Relaxed surfaces of Mg3Si4O12 (Cc)

Miller indices refer to the conventional cell with roughly a = 5.4 Å, b = 9.2 Å, c = 20.2 Å, beta = 93.6°. A slab's termination, or an adsorbate's site, needn't be the most stable one. Unless it was free, the lattice is the bulk crystal's, which may come from another functional.

A (001) slab (6 Mg, 24 O and 8 Si atoms), relaxed in r2SCAN+rVV10 with the first 14 atoms held:
38
Lattice="5.2857 0 0 -2.5365 4.6373 0 0 0 30.2608" pbc="T T F"
O 2.172 0.894 11.617
O -0.461 2.42 11.612
Si 2.181 0.864 13.248
Si -0.451 2.414 13.246
O -0.334 3.957 13.75
O 0.825 1.578 13.786
O 3.466 1.712 13.77
O 4.756 0.544 16.501
O 2.117 0.667 16.475
O 0.728 2.926 16.5
Si 0.769 1.385 17.011
Si 0.859 4.461 17.017
O 0.756 1.388 18.646
O 0.83 4.457 18.646
O 1.321 0.73 7.183
O 2.755 3.007 7.173
O 0.107 3.079 7.157
Si 1.402 2.274 7.696
Si -1.228 3.826 7.697
O 1.412 2.265 9.33
O -1.22 3.8 9.328
O 4.149 0.44 9.838
Mg 0.61 0.902 10.468
Mg 3.118 2.346 10.472
Mg 0.34 3.789 10.479
O 2.089 4.247 11.107
O 3.127 2.915 19.154
Mg 5.228 0.033 19.784
Mg 2.605 1.181 19.795
Mg 0.006 2.925 19.787
O 2.17 2.936 20.422
O 4.471 1.397 20.933
O -0.743 4.459 20.931
Si 4.443 1.391 22.564
Si -0.755 4.465 22.565
O 0.455 0.579 23.104
O 3.098 0.639 23.078
O -0.749 2.927 23.089

A (001) slab (12 Mg, 48 O and 16 Si atoms), relaxed in r2SCAN+rVV10 with the first 38 atoms held:
76
Lattice="5.2857 0 0 -2.5365 4.6373 0 0 0 48.8913" pbc="T T F"
O 4.756 0.544 16.501
O 2.117 0.667 16.475
O 0.728 2.926 16.5
Si 0.769 1.385 17.011
Si 0.859 4.461 17.017
O 0.756 1.388 18.646
O 0.83 4.457 18.646
O 3.125 2.915 19.153
Mg 5.229 0.032 19.783
Mg 2.606 1.181 19.796
Mg 0.007 2.925 19.786
O 2.169 2.935 20.422
O 4.473 1.399 20.933
O -0.747 4.458 20.927
Si 4.442 1.392 22.563
Si -0.757 4.464 22.561
O 0.433 0.545 23.101
O 3.077 0.669 23.065
O -0.716 2.927 23.085
O 1.663 1.107 25.816
O 4.3 1.242 25.79
O 2.926 3.498 25.816
Si 0.291 0.403 26.326
Si 2.947 1.958 26.332
O 0.3 0.394 27.961
O 2.957 1.931 27.962
O 0.503 3.205 28.468
Mg 2.008 0.473 29.101
Mg -0.769 1.917 29.111
Mg 2.25 3.667 29.099
O 0.98 2.375 29.737
O 3.715 0.548 30.243
O -1.474 3.659 30.248
Si 3.724 0.542 31.876
Si -1.465 3.629 31.879
O 3.842 2.085 32.38
O 2.465 4.343 32.416
O -0.18 4.478 32.4
O 1.321 0.73 7.183
O 2.755 3.007 7.173
O 0.107 3.079 7.157
Si 1.402 2.274 7.696
Si -1.228 3.826 7.697
O 1.412 2.265 9.33
O -1.22 3.8 9.328
O 4.149 0.44 9.838
Mg 0.61 0.902 10.468
Mg 3.118 2.346 10.472
Mg 0.34 3.789 10.479
O 2.089 4.247 11.107
O 2.172 0.894 11.617
O -0.461 2.42 11.612
Si 2.181 0.864 13.248
Si -0.451 2.414 13.246
O -0.334 3.957 13.75
O 0.825 1.578 13.786
O 3.466 1.712 13.77
O -0.382 1.054 35.131
O 1.11 3.31 35.131
O -1.529 3.432 35.106
Si -0.251 2.589 35.647
Si 2.408 4.15 35.642
O -0.28 2.585 37.277
O 2.396 4.153 37.276
O 2.017 1.043 37.784
Mg 4.181 1.053 38.417
Mg 1.582 2.798 38.414
Mg -1.041 3.947 38.426
O 1.06 1.064 39.053
O 3.433 2.587 39.562
O 0.824 4.163 39.564
Si 3.421 2.593 41.196
Si 0.797 4.157 41.195
O 3.427 1.055 41.719
O 2.094 3.345 41.735
O -0.549 3.404 41.708
